Relaxed structures from a DFT study of the Σ29 (730)[001] symmetric tilt grain boundary in diamond-cubic Si

They can include metastable forms and reference structures, such as a clean host or a free molecule. Learned potentials proposed many of the starting structures, and made any amorphous part.

One form of the boundary (Si188), relaxed in r2SCAN:
188
Lattice="5.4442 0 0 0 20.731 0 0 0 33.7331" pbc="T T T"
Si 1.725 12.837 0.063
Si 0.354 8.592 0.268
Si 4.455 18.928 0.394
Si 1.716 4.343 0.559
Si 3.08 14.594 0.888
Si 4.424 10.351 1.051
Si 0.37 20.717 1.106
Si 3.087 6.112 1.309
Si 1.7 16.373 1.582
Si 4.427 1.772 1.748
Si 0.331 12.127 1.81
Si 1.735 7.887 2.054
Si 3.067 18.209 2.136
Si 0.322 3.619 2.297
Si 4.449 13.867 2.689
Si 3.069 9.669 2.848
Si 1.746 20.009 2.897
Si 4.442 5.396 3.107
Si 0.383 15.636 3.439
Si 3.105 1.082 3.599
Si 1.672 11.441 3.593
Si 0.375 7.158 3.828
Si 4.421 17.484 3.882
Si 1.709 2.967 4.027
Si 3.075 13.109 4.479
Si 4.514 8.945 4.564
Si 0.373 19.207 4.638
Si 3.022 4.744 4.872
Si 1.795 14.882 5.283
Si 4.534 0.262 5.37
Si 0.338 10.73 5.4
Si 0.415 2.126 5.737
Si 1.725 6.581 5.666
Si 3.151 16.742 5.683
Si 3.116 8.4 6.333
Si 3.962 11.951 6.358
Si 4.03 3.444 6.517
Si 1.327 18.086 6.472
Si 2.113 10.45 6.954
Si 2.257 2.021 7.223
Si 4.982 16.65 7.209
Si 0.869 14.735 7.545
Si 3.6 0.153 7.575
Si 0.653 6.312 7.74
Si 4.287 7.826 8.258
Si 5.066 12.847 8.287
Si 2.344 19.063 8.327
Si 5.068 4.336 8.357
Si 1.007 2.618 9.049
Si 1.045 11.038 9.043
Si 3.706 17.282 9.042
Si 2.426 6.708 9.237
Si 5.031 0.781 9.411
Si 2.319 15.387 9.426
Si 5.165 9.26 9.925
Si 3.649 4.934 10.062
Si 3.718 13.58 10.13
Si 0.953 19.722 10.099
Si 2.353 3.185 10.822
Si 5.084 17.899 10.815
Si 1.061 7.571 10.916
Si 2.375 11.776 10.889
Si 3.736 1.389 11.3
Si 1.012 16.055 11.332
Si 5.119 5.782 11.67
Si 3.745 10.008 11.697
Si 2.335 20.356 11.914
Si 5.065 14.266 11.988
Si 0.966 3.987 12.487
Si 3.713 18.574 12.596
Si 2.422 8.28 12.65
Si 1.016 12.494 12.721
Si 5.075 2.151 13.09
Si 2.353 16.749 13.181
Si 3.742 6.485 13.421
Si 5.101 10.731 13.51
Si 1.008 0.356 13.714
Si 3.736 14.961 13.831
Si 2.381 4.712 14.196
Si 1.005 8.987 14.378
Si 5.076 19.299 14.379
Si 2.359 13.194 14.561
Si 3.711 2.888 14.865
Si 1.005 17.486 15
Si 5.113 7.198 15.173
Si 3.738 11.433 15.322
Si 2.356 1.072 15.498
Si 5.079 15.679 15.636
Si 1.015 5.429 15.96
Si 2.384 9.681 16.142
Si 3.733 20.018 16.174
Si 1.005 13.91 16.374
Si 5.092 3.633 16.636
Si 2.367 18.215 16.81
Si 3.72 7.894 16.93
Si 5.09 12.139 17.134
Si 0.989 1.803 17.26
Si 3.728 16.388 17.425
Si 2.365 6.137 17.755
Si 1.02 10.38 17.917
Si 5.074 0.014 17.972
Si 2.358 14.619 18.176
Si 3.745 4.358 18.448
Si 1.017 18.959 18.614
Si 5.113 8.604 18.677
Si 3.709 12.844 18.921
Si 2.377 2.522 19.003
Si 5.123 17.112 19.164
Si 0.995 6.864 19.555
Si 2.375 11.062 19.714
Si 3.698 0.722 19.763
Si 1.003 15.335 19.974
Si 5.061 5.095 20.305
Si 3.773 9.29 20.46
Si 2.34 19.649 20.466
Si 1.023 3.248 20.749
Si 5.069 13.573 20.695
Si 3.735 17.764 20.893
Si 2.369 7.622 21.345
Si 0.931 11.786 21.43
Si 5.071 1.524 21.505
Si 2.423 15.987 21.739
Si 3.65 5.849 22.15
Si 0.91 20.469 22.236
Si 5.106 10.001 22.266
Si 2.293 3.989 22.55
Si 3.719 14.15 22.533
Si 5.029 18.605 22.604
Si 1.482 8.781 23.225
Si 2.328 12.331 23.2
Si 4.117 2.645 23.338
Si 1.414 17.287 23.384
Si 3.331 10.281 23.82
Si 0.462 4.081 24.076
Si 3.188 18.71 24.089
Si 4.575 5.996 24.411
Si 1.844 20.578 24.442
Si 4.792 14.419 24.607
Si 1.158 12.905 25.125
Si 3.1 1.668 25.193
Si 0.378 7.884 25.153
Si 0.376 16.395 25.224
Si 1.738 3.449 25.908
Si 4.4 9.693 25.91
Si 4.437 18.113 25.915
Si 3.018 14.023 26.104
Si 3.125 5.344 26.293
Si 0.413 19.95 26.277
Si 0.279 11.471 26.791
Si 1.795 15.797 26.928
Si 4.491 1.009 26.966
Si 1.726 7.151 26.997
Si 0.36 2.832 27.682
Si 3.091 17.546 27.689
Si 3.069 8.955 27.756
Si 4.383 13.16 27.783
Si 4.433 4.676 28.198
Si 1.708 19.342 28.166
Si 0.326 14.949 28.537
Si 1.699 10.723 28.563
Si 3.109 0.376 28.781
Si 0.379 6.465 28.855
Si 4.478 16.744 29.354
Si 1.731 2.158 29.463
Si 3.023 12.451 29.517
Si 4.428 8.237 29.588
Si 3.091 3.982 30.048
Si 0.369 18.58 29.957
Si 1.702 14.246 30.287
Si 0.344 10 30.377
Si 4.436 20.375 30.581
Si 1.709 5.77 30.698
Si 3.063 16.019 31.063
Si 0.369 1.432 31.246
Si 4.439 11.744 31.244
Si 3.086 7.537 31.427
Si 1.734 17.843 31.731
Si 4.439 3.245 31.867
Si 0.331 13.533 32.039
Si 1.706 9.298 32.189
Si 3.088 19.659 32.365
Si 0.366 5.052 32.503
Si 4.429 15.302 32.827
Si 1.711 0.713 33.041
Si 3.06 11.05 33.009
Si 4.44 6.821 33.24
Si 0.352 17.098 33.503
Si 3.077 2.516 33.677

One form of the boundary (Si184), relaxed in r2SCAN:
184
Lattice="5.4442 0 0 0 20.731 0 0 0 33.0355" pbc="T T T"
Si 2.388 3.433 0.138
Si 3.718 13.762 0.288
Si 1.006 19.859 0.437
Si 5.101 9.46 0.679
Si 3.749 5.183 0.939
Si 2.342 15.548 0.939
Si 5.101 0.905 1.199
Si 1.006 11.238 1.44
Si 3.718 17.334 1.589
Si 2.388 6.932 1.739
Si 1.003 2.713 1.909
Si 5.071 13.039 2.098
Si 2.361 19.151 2.224
Si 3.728 8.754 2.439
Si 5.097 4.461 2.747
Si 1.008 14.825 2.752
Si 3.735 0.198 2.962
Si 2.372 10.529 3.23
Si 5.063 16.601 3.392
Si 1.032 6.206 3.532
Si 2.387 1.996 3.663
Si 3.725 12.329 3.925
Si 0.968 18.427 3.967
Si 5.144 8.048 4.166
Si 3.723 3.728 4.544
Si 2.328 14.115 4.59
Si 5.091 20.213 4.731
Si 1.008 9.836 5.034
Si 3.73 15.884 5.22
Si 1.048 1.256 5.42
Si 2.364 5.483 5.366
Si 2.344 17.695 5.687
Si 5.086 11.65 5.756
Si 3.762 7.348 5.884
Si 5.084 2.899 6.303
Si 0.967 13.493 6.449
Si 3.637 19.475 6.419
Si 2.443 9.114 6.78
Si 0.958 4.603 7.135
Si 5.025 15.299 7.136
Si 2.381 0.534 7.21
Si 0.986 17.169 7.476
Si 5.055 6.442 7.578
Si 3.721 10.985 7.585
Si 5.062 18.93 8.146
Si 4.219 1.715 8.168
Si 2.333 12.837 8.278
Si 1.457 7.727 8.399
Si 0.61 0.223 8.744
Si 3.587 14.71 9.013
Si 3.21 6.242 9.072
Si 2.235 16.607 9.323
Si 1.857 4.345 9.382
Si 4.834 10.589 9.651
Si 3.987 18.093 9.996
Si 3.111 2.471 10.118
Si 0.382 8.564 10.249
Si 1.226 12.081 10.227
Si 1.723 0.62 10.81
Si 0.389 16.807 10.817
Si 4.458 6.803 10.919
Si 3.063 10.9 11.185
Si 0.42 4.934 11.259
Si 4.486 14.969 11.26
Si 3.001 19.479 11.615
Si 4.478 3.127 11.946
Si 1.807 9.109 11.976
Si 0.361 13.264 12.092
Si 1.682 17.713 12.511
Si 0.358 1.285 12.639
Si 3.1 7.33 12.708
Si 4.396 11.621 12.975
Si 3.08 15.849 13.03
Si 1.715 5.519 13.175
Si 4.437 20.201 13.361
Si 0.353 9.848 13.664
Si 3.116 3.749 13.805
Si 1.721 14.094 13.851
Si 0.3 18.413 14.229
Si 4.476 8.061 14.429
Si 1.72 1.963 14.47
Si 3.058 12.362 14.732
Si 4.412 16.571 14.863
Si 0.382 6.235 15.003
Si 3.072 0.163 15.165
Si 1.71 10.563 15.434
Si 4.437 4.459 15.644
Si 0.347 14.827 15.648
Si 1.716 19.119 15.956
Si 3.083 8.785 16.171
Si 0.374 2.673 16.297
Si 4.441 13.079 16.486
Si 3.056 17.298 16.656
Si 1.726 6.969 16.806
Si 4.438 0.873 16.955
Si 0.343 11.271 17.196
Si 3.102 5.183 17.456
Si 1.695 15.548 17.456
Si 0.343 19.826 17.716
Si 4.438 9.493 17.958
Si 1.726 3.397 18.107
Si 3.056 13.799 18.257
Si 4.441 18.018 18.427
Si 0.374 7.692 18.616
Si 3.083 1.58 18.742
Si 1.716 11.977 18.956
Si 4.437 5.906 19.269
Si 0.347 16.27 19.264
Si 1.71 20.533 19.479
Si 3.072 10.202 19.747
Si 0.382 4.13 19.91
Si 4.412 14.525 20.05
Si 3.058 18.735 20.181
Si 1.72 8.402 20.443
Si 4.476 2.304 20.484
Si 0.3 12.683 20.684
Si 3.116 6.617 21.108
Si 1.721 17.003 21.062
Si 0.353 0.518 21.249
Si 4.437 10.895 21.552
Si 1.715 4.847 21.738
Si 3.08 15.248 21.883
Si 4.396 19.475 21.938
Si 3.1 3.036 22.205
Si 0.358 9.081 22.273
Si 1.682 13.383 22.402
Si 0.361 17.832 22.821
Si 1.807 1.256 22.937
Si 4.478 7.238 22.967
Si 3.001 11.617 23.298
Si 0.42 5.432 23.654
Si 4.486 16.128 23.653
Si 3.063 20.197 23.728
Si 4.458 3.562 23.994
Si 1.723 9.746 24.102
Si 0.389 14.289 24.095
Si 0.382 1.801 24.664
Si 1.226 19.016 24.686
Si 3.111 7.894 24.795
Si 3.987 13.004 24.917
Si 4.834 20.508 25.261
Si 1.857 6.021 25.53
Si 2.235 14.489 25.59
Si 3.21 4.124 25.841
Si 3.587 16.386 25.9
Si 0.61 10.142 26.169
Si 1.457 2.638 26.514
Si 2.333 18.26 26.635
Si 4.219 8.65 26.744
Si 5.062 12.167 26.766
Si 5.055 3.924 27.335
Si 3.721 20.111 27.328
Si 0.986 13.928 27.437
Si 2.381 9.831 27.703
Si 0.958 5.762 27.777
Si 5.025 15.797 27.777
Si 2.443 1.252 28.133
Si 3.637 11.622 28.494
Si 0.967 17.604 28.463
Si 5.084 7.467 28.61
Si 3.762 3.018 29.029
Si 2.344 13.401 29.225
Si 5.086 19.446 29.157
Si 2.364 4.882 29.547
Si 1.048 9.11 29.493
Si 3.73 15.213 29.693
Si 1.008 0.53 29.879
Si 5.091 10.883 30.182
Si 2.328 16.982 30.322
Si 3.723 6.637 30.369
Si 5.144 2.318 30.747
Si 0.968 12.67 30.946
Si 3.725 18.768 30.987
Si 2.387 8.369 31.25
Si 1.032 4.16 31.381
Si 5.063 14.496 31.521
Si 2.372 20.568 31.683
Si 3.735 10.168 31.951
Si 5.097 5.904 32.166
Si 1.008 16.272 32.161
Si 3.728 1.612 32.474
Si 2.361 11.946 32.689
Si 5.071 18.058 32.815
Si 1.003 7.653 33.003

One form of the boundary (Si188), relaxed in r2SCAN:
188
Lattice="5.4442 0 0 0 20.731 0 0 0 33.6749" pbc="T T T"
Si 0.693 6.08 0
Si 2.029 16.446 0
Si 4.747 1.808 0.307
Si 3.42 12.174 0.307
Si 2.086 7.838 0.756
Si 0.637 18.204 0.756
Si 3.409 3.583 1.059
Si 4.758 13.949 1.059
Si 0.731 9.633 1.421
Si 1.992 19.999 1.421
Si 4.792 5.362 1.793
Si 3.375 15.728 1.793
Si 0.67 1.103 2.082
Si 2.053 11.468 2.082
Si 3.453 7.136 2.56
Si 4.714 17.501 2.56
Si 2.067 2.87 2.851
Si 0.655 13.235 2.851
Si 4.868 8.899 3.24
Si 3.299 19.264 3.24
Si 0.747 4.665 3.564
Si 1.975 15.03 3.564
Si 4.654 0.373 3.768
Si 3.513 10.739 3.768
Si 2.132 6.407 4.385
Si 0.59 16.773 4.385
Si 3.43 2.177 4.653
Si 4.736 12.542 4.653
Si 0.789 8.204 5.093
Si 1.933 18.57 5.093
Si 4.895 3.948 5.367
Si 3.272 14.314 5.367
Si 2.222 10.039 5.523
Si 0.5 20.404 5.523
Si 3.559 5.685 6.169
Si 4.608 16.051 6.169
Si 1.878 1.417 6.275
Si 0.845 11.783 6.275
Si 4.906 7.441 6.95
Si 3.26 17.806 6.95
Si 0.816 3.271 7.197
Si 1.906 13.637 7.197
Si 3.594 9.33 7.281
Si 4.572 19.696 7.281
Si 2.722 0.258 8.056
Si 2.722 4.558 8.056
Si 0 10.623 8.056
Si 0 14.924 8.056
Si 1.85 9.33 8.83
Si 0.872 19.696 8.83
Si 4.628 3.271 8.915
Si 3.538 13.637 8.915
Si 0.538 7.441 9.161
Si 2.184 17.806 9.161
Si 3.567 1.417 9.836
Si 4.6 11.783 9.836
Si 1.886 5.685 9.942
Si 0.836 16.051 9.942
Si 3.222 10.039 10.588
Si 4.944 20.404 10.588
Si 0.549 3.948 10.744
Si 2.173 14.314 10.744
Si 4.655 8.204 11.018
Si 3.511 18.57 11.018
Si 2.014 2.177 11.458
Si 0.708 12.542 11.458
Si 3.312 6.407 11.726
Si 4.854 16.773 11.726
Si 0.79 0.373 12.343
Si 1.932 10.739 12.343
Si 4.697 4.665 12.548
Si 3.469 15.03 12.548
Si 0.577 8.899 12.871
Si 2.145 19.264 12.871
Si 3.377 2.87 13.26
Si 4.789 13.235 13.26
Si 1.992 7.136 13.551
Si 0.731 17.501 13.551
Si 4.775 1.103 14.029
Si 3.392 11.468 14.029
Si 0.653 5.362 14.318
Si 2.069 15.728 14.318
Si 4.714 9.633 14.69
Si 3.453 19.999 14.69
Si 2.036 3.583 15.052
Si 0.687 13.949 15.052
Si 3.359 7.838 15.356
Si 4.808 18.204 15.356
Si 0.698 1.808 15.804
Si 2.024 12.174 15.804
Si 4.751 6.08 16.111
Si 3.415 16.446 16.111
Si 2.064 0 16.474
Si 0.658 10.366 16.474
Si 3.415 4.285 16.838
Si 4.751 14.651 16.838
Si 2.024 8.557 17.144
Si 0.698 18.923 17.144
Si 4.808 2.527 17.593
Si 3.359 12.893 17.593
Si 0.687 6.782 17.897
Si 2.036 17.148 17.897
Si 3.453 0.732 18.258
Si 4.714 11.098 18.258
Si 2.069 5.003 18.63
Si 0.653 15.369 18.63
Si 3.392 9.263 18.919
Si 4.775 19.629 18.919
Si 0.731 3.23 19.397
Si 1.992 13.595 19.397
Si 4.789 7.496 19.689
Si 3.377 17.861 19.689
Si 2.145 1.467 20.078
Si 0.577 11.832 20.078
Si 3.469 5.701 20.401
Si 4.697 16.066 20.401
Si 1.932 9.992 20.605
Si 0.79 20.358 20.605
Si 4.854 3.958 21.222
Si 3.312 14.324 21.222
Si 0.708 8.189 21.49
Si 2.014 18.554 21.49
Si 3.511 2.161 21.93
Si 4.655 12.527 21.93
Si 2.173 6.417 22.205
Si 0.549 16.783 22.205
Si 4.944 0.327 22.36
Si 3.222 10.692 22.36
Si 0.836 4.68 23.007
Si 1.886 15.046 23.007
Si 4.6 8.948 23.112
Si 3.567 19.314 23.112
Si 2.184 2.925 23.787
Si 0.538 13.29 23.787
Si 3.538 7.095 24.034
Si 4.628 17.46 24.034
Si 0.872 1.035 24.118
Si 1.85 11.401 24.118
Si 0 5.807 24.893
Si 0 10.108 24.893
Si 2.722 16.173 24.893
Si 2.722 20.473 24.893
Si 4.572 1.035 25.668
Si 3.594 11.401 25.668
Si 1.906 7.095 25.752
Si 0.816 17.46 25.752
Si 3.26 2.925 25.999
Si 4.906 13.29 25.999
Si 0.845 8.948 26.674
Si 1.878 19.314 26.674
Si 4.608 4.68 26.779
Si 3.559 15.046 26.779
Si 0.5 0.327 27.426
Si 2.222 10.692 27.426
Si 3.272 6.417 27.581
Si 4.895 16.783 27.581
Si 1.933 2.161 27.856
Si 0.789 12.527 27.856
Si 4.736 8.189 28.296
Si 3.43 18.554 28.296
Si 0.59 3.958 28.564
Si 2.132 14.324 28.564
Si 3.513 9.992 29.181
Si 4.654 20.358 29.181
Si 1.975 5.701 29.385
Si 0.747 16.066 29.385
Si 3.299 1.467 29.708
Si 4.868 11.832 29.708
Si 0.655 7.496 30.097
Si 2.067 17.861 30.097
Si 4.714 3.23 30.389
Si 3.453 13.595 30.389
Si 2.053 9.263 30.867
Si 0.67 19.629 30.867
Si 3.375 5.003 31.156
Si 4.792 15.369 31.156
Si 1.992 0.732 31.528
Si 0.731 11.098 31.528
Si 4.758 6.782 31.889
Si 3.409 17.148 31.889
Si 0.637 2.527 32.193
Si 2.086 12.893 32.193
Si 3.42 8.557 32.642
Si 4.747 18.923 32.642
Si 2.029 4.285 32.948
Si 0.693 14.651 32.948
Si 3.38 0 33.312
Si 4.787 10.366 33.312

The cleaved cell (Si184, net moment 4 μB), relaxed in r2SCAN:
184
Lattice="5.4442 0 0 0 20.731 0 0 0 46.0355" pbc="T T F"
Si 5.158 10.846 6.748
Si 2.133 16.452 6.885
Si 2.831 14.279 6.984
Si 3.708 18.144 7.136
Si 0.261 8.812 7.7
Si 1.519 12.35 7.704
Si 2.457 3.081 7.757
Si 0.103 16.905 7.899
Si 4.838 6.624 8.019
Si 3.336 10.948 8.337
Si 1.902 1.011 8.603
Si 0.649 4.614 8.705
Si 4.374 14.988 8.659
Si 2.881 19.533 8.875
Si 2.086 9.085 9.074
Si 4.298 3.162 9.321
Si 0.384 13.337 9.511
Si 1.543 17.704 9.666
Si 3.302 7.201 9.761
Si 0.113 1.28 10.038
Si 4.506 11.583 10.258
Si 3.028 15.921 10.395
Si 1.792 5.548 10.538
Si 4.32 20.124 10.692
Si 0.507 9.79 10.822
Si 3.094 3.757 11.243
Si 1.741 14.131 11.231
Si 0.254 18.375 11.51
Si 4.552 8.039 11.58
Si 1.634 1.973 11.807
Si 3.101 12.335 11.99
Si 4.372 16.579 12.222
Si 0.421 6.259 12.312
Si 2.984 0.152 12.482
Si 1.756 10.535 12.675
Si 4.473 4.479 13.004
Si 0.331 14.83 12.994
Si 1.664 19.094 13.255
Si 3.147 8.762 13.369
Si 0.353 2.669 13.665
Si 4.448 13.048 13.776
Si 3.027 17.306 14.003
Si 1.767 6.988 14.1
Si 4.394 0.862 14.259
Si 0.369 11.242 14.446
Si 3.114 5.196 14.786
Si 1.679 15.544 14.791
Si 0.301 19.812 15.019
Si 4.462 9.469 15.202
Si 1.738 3.4 15.438
Si 3.055 13.779 15.545
Si 4.417 18.013 15.764
Si 0.402 7.694 15.907
Si 3.07 1.57 16.065
Si 1.722 11.953 16.228
Si 4.456 5.915 16.584
Si 0.333 16.264 16.591
Si 1.685 20.523 16.78
Si 3.089 10.182 17.005
Si 0.384 4.129 17.23
Si 4.405 14.504 17.347
Si 3.035 18.733 17.506
Si 1.734 8.399 17.739
Si 4.476 2.297 17.797
Si 0.305 12.663 17.961
Si 3.127 6.616 18.417
Si 1.709 16.993 18.382
Si 0.344 0.507 18.56
Si 4.441 10.878 18.825
Si 1.724 4.845 19.05
Si 3.074 15.231 19.182
Si 4.383 19.47 19.255
Si 3.101 3.028 19.518
Si 0.365 9.073 19.566
Si 1.678 13.364 19.689
Si 0.35 17.824 20.135
Si 1.806 1.248 20.244
Si 4.487 7.233 20.273
Si 3.005 11.601 20.578
Si 0.425 5.425 20.964
Si 4.48 16.111 20.954
Si 3.056 20.191 21.044
Si 4.463 3.554 21.305
Si 1.728 9.736 21.395
Si 0.385 14.271 21.385
Si 0.383 1.791 21.975
Si 1.216 19.01 21.997
Si 3.115 7.885 22.096
Si 3.984 12.986 22.206
Si 4.827 20.503 22.576
Si 1.866 6.006 22.838
Si 2.23 14.472 22.881
Si 3.214 4.106 23.155
Si 3.578 16.372 23.198
Si 0.617 10.137 23.46
Si 1.459 2.621 23.829
Si 2.328 18.25 23.939
Si 4.228 8.644 24.038
Si 5.06 12.156 24.061
Si 3.716 20.102 24.641
Si 5.058 3.906 24.65
Si 0.98 13.919 24.731
Si 2.388 9.826 24.991
Si 0.963 5.745 25.082
Si 5.018 15.79 25.072
Si 2.439 1.236 25.457
Si 3.638 11.613 25.791
Si 0.957 17.599 25.763
Si 5.094 7.459 25.901
Si 3.766 2.999 26.347
Si 2.342 13.394 26.518
Si 5.078 19.439 26.47
Si 1.06 9.105 26.78
Si 2.369 4.865 26.853
Si 3.72 15.21 26.985
Si 1.003 0.512 27.21
Si 5.1 10.873 27.475
Si 2.317 16.981 27.618
Si 3.734 6.628 27.654
Si 5.139 2.297 28.074
Si 0.967 12.663 28.239
Si 3.71 18.765 28.296
Si 2.408 8.367 28.53
Si 1.038 4.139 28.689
Si 5.059 14.495 28.806
Si 2.355 20.547 29.03
Si 3.758 10.157 29.256
Si 5.111 5.898 29.445
Si 0.988 16.28 29.451
Si 3.722 1.587 29.808
Si 2.373 11.935 29.97
Si 5.042 18.06 30.129
Si 1.027 7.648 30.272
Si 2.388 3.413 30.49
Si 3.705 13.766 30.597
Si 0.982 19.835 30.833
Si 5.143 9.447 31.017
Si 3.764 5.179 31.245
Si 2.329 15.561 31.249
Si 5.074 0.876 31.589
Si 1.05 11.228 31.776
Si 3.677 17.353 31.936
Si 2.416 6.94 32.032
Si 0.995 2.683 32.259
Si 5.091 13.034 32.37
Si 2.297 19.127 32.667
Si 3.78 8.728 32.78
Si 5.113 4.464 33.041
Si 0.971 14.844 33.031
Si 3.688 0.17 33.36
Si 2.46 10.517 33.554
Si 5.023 16.625 33.724
Si 1.072 6.214 33.814
Si 2.342 1.97 34.045
Si 3.81 12.339 34.229
Si 5.19 8.01 34.526
Si 0.892 18.404 34.456
Si 3.702 3.765 34.804
Si 2.35 14.122 34.792
Si 4.936 20.156 35.213
Si 1.124 9.758 35.343
Si 3.651 15.914 35.497
Si 2.415 5.556 35.641
Si 0.937 1.218 35.777
Si 5.33 11.646 35.998
Si 2.141 17.567 36.275
Si 3.901 7.338 36.369
Si 5.06 2.971 36.525
Si 1.145 13.528 36.714
Si 3.358 19.45 36.961
Si 2.563 9.168 37.161
Si 4.794 14.979 37.331
Si 1.069 4.622 37.376
Si 3.542 11.377 37.432
Si 2.108 0.583 37.698
Si 0.606 16.989 38.016
Si 5.341 6.539 38.137
Si 3.925 1.985 38.332
Si 2.987 13.447 38.279
Si 5.183 19.177 38.336
Si 1.735 7.779 38.9
Si 2.613 3.914 39.052
Si 3.31 6.087 39.151
Si 0.286 0.48 39.288

The cleaved cell (Si184), relaxed in r2SCAN:
184
Lattice="5.4442 0 0 0 20.731 0 0 0 46.0355" pbc="T T F"
Si 2.77 16.078 6.742
Si 4.69 10.419 6.757
Si 2.353 4.782 7.063
Si 4.118 17.849 7.479
Si 5.25 8.383 7.682
Si 0.821 11.74 7.917
Si 0.731 16.823 7.943
Si 1.741 0.636 8.01
Si 4.175 6.283 8.041
Si 2.855 2.746 8.073
Si 2.919 10.739 8.317
Si 4.271 15.434 8.54
Si 0.575 4.917 8.677
Si 3.157 19.546 8.899
Si 1.647 8.886 9.094
Si 0.084 13.464 9.275
Si 4.721 3.073 9.392
Si 1.752 17.821 9.789
Si 3.104 7.252 9.913
Si 0.557 1.213 9.994
Si 4.263 11.588 10.104
Si 3.053 15.972 10.478
Si 1.739 5.512 10.613
Si 4.522 20.23 10.706
Si 0.291 9.833 10.835
Si 1.618 14.149 11.056
Si 3.193 3.74 11.166
Si 0.337 18.432 11.53
Si 4.443 8.057 11.647
Si 1.794 1.967 11.853
Si 2.975 12.383 11.914
Si 4.426 16.626 12.254
Si 0.375 6.276 12.36
Si 3.135 0.168 12.509
Si 1.664 10.563 12.622
Si 0.332 14.837 12.939
Si 4.462 4.482 13.011
Si 1.749 19.133 13.273
Si 3.051 8.795 13.398
Si 0.412 2.691 13.646
Si 4.387 13.085 13.697
Si 3.071 17.331 14.024
Si 1.716 7.007 14.137
Si 4.477 0.89 14.301
Si 0.304 11.279 14.408
Si 1.694 15.556 14.748
Si 3.097 5.213 14.788
Si 0.375 19.837 15.039
Si 4.412 9.506 15.198
Si 1.741 3.421 15.454
Si 3.046 13.796 15.517
Si 4.458 18.048 15.775
Si 0.356 7.73 15.925
Si 3.103 1.601 16.072
Si 1.686 11.982 16.19
Si 4.435 5.936 16.591
Si 0.352 16.275 16.565
Si 1.729 20.552 16.806
Si 3.052 10.219 16.999
Si 0.383 4.158 17.24
Si 4.406 14.526 17.319
Si 3.071 18.756 17.517
Si 1.708 8.431 17.743
Si 4.486 2.328 17.816
Si 0.294 12.687 17.946
Si 3.107 6.644 18.42
Si 1.726 17.013 18.363
Si 0.363 0.538 18.57
Si 4.42 10.909 18.814
Si 1.715 4.873 19.064
Si 3.083 15.251 19.164
Si 4.406 19.498 19.267
Si 3.103 3.061 19.53
Si 0.344 9.105 19.566
Si 1.677 13.39 19.67
Si 0.37 17.845 20.129
Si 1.815 1.278 20.259
Si 4.472 7.26 20.275
Si 2.995 11.629 20.572
Si 4.488 16.136 20.939
Si 0.415 5.454 20.975
Si 3.069 20.219 21.049
Si 4.46 3.581 21.32
Si 1.712 9.766 21.391
Si 0.389 14.296 21.37
Si 0.389 1.82 21.985
Si 1.23 19.033 21.997
Si 3.099 7.913 22.096
Si 3.986 13.014 22.192
Si 4.84 20.527 22.579
Si 1.857 6.034 22.85
Si 2.234 14.501 22.866
Si 3.21 4.135 23.169
Si 3.586 16.4 23.186
Si 0.604 10.162 23.457
Si 1.458 2.649 23.844
Si 2.344 18.279 23.94
Si 4.214 8.667 24.038
Si 5.055 12.186 24.05
Si 3.732 20.131 24.644
Si 5.055 3.931 24.666
Si 0.983 13.947 24.715
Si 2.375 9.854 24.986
Si 0.956 5.771 25.097
Si 5.028 15.82 25.061
Si 2.449 1.263 25.463
Si 3.629 11.644 25.777
Si 0.971 17.626 25.761
Si 5.073 7.479 25.907
Si 3.767 3.025 26.366
Si 2.341 13.426 26.506
Si 5.099 19.47 26.47
Si 1.037 9.133 26.768
Si 2.361 4.886 26.872
Si 3.728 15.239 26.971
Si 1.023 0.543 27.222
Si 5.08 10.903 27.466
Si 2.337 17.01 27.616
Si 3.718 6.648 27.672
Si 5.15 2.322 28.09
Si 0.958 12.694 28.219
Si 3.735 18.796 28.293
Si 2.372 8.391 28.518
Si 1.038 4.16 28.717
Si 5.06 14.524 28.796
Si 2.392 20.584 29.036
Si 3.714 10.187 29.229
Si 1.008 16.301 29.444
Si 5.092 5.91 29.471
Si 3.758 1.617 29.846
Si 2.341 11.966 29.963
Si 5.087 18.095 30.111
Si 0.985 7.683 30.261
Si 2.398 3.43 30.519
Si 3.702 13.787 30.581
Si 1.032 19.872 30.838
Si 5.068 9.471 30.996
Si 2.346 15.579 31.247
Si 3.749 5.191 31.288
Si 5.14 0.914 31.627
Si 0.967 11.256 31.735
Si 3.728 17.372 31.898
Si 2.372 6.966 32.012
Si 1.056 2.72 32.339
Si 5.031 13.057 32.39
Si 2.393 19.16 32.637
Si 3.695 8.767 32.763
Si 0.981 14.848 33.025
Si 5.112 4.471 33.096
Si 3.78 0.198 33.414
Si 2.309 10.533 33.526
Si 5.068 16.641 33.676
Si 1.017 6.261 33.781
Si 2.468 2.018 34.122
Si 3.65 12.333 34.183
Si 1 18.422 34.389
Si 5.107 8.066 34.505
Si 2.25 14.106 34.869
Si 3.825 3.783 34.98
Si 5.153 20.198 35.201
Si 0.922 9.864 35.329
Si 3.705 15.878 35.423
Si 2.391 5.606 35.557
Si 1.18 1.222 35.931
Si 4.887 11.579 36.042
Si 2.34 17.617 36.122
Si 3.692 7.455 36.247
Si 0.723 13.439 36.644
Si 5.359 3.098 36.761
Si 3.797 19.251 36.941
Si 2.286 9.18 37.136
Si 4.868 15.283 37.358
Si 1.173 5.069 37.495
Si 2.524 0.373 37.719
Si 3.702 11.001 38.025
Si 2.589 13.112 37.962
Si 1.269 16.649 37.995
Si 4.622 1.374 38.118
Si 4.712 6.458 38.092
Si 0.193 18.749 38.353
Si 1.326 7.484 38.557
Si 3.091 15.148 38.972
Si 0.754 0.053 39.278
Si 2.674 5.713 39.293
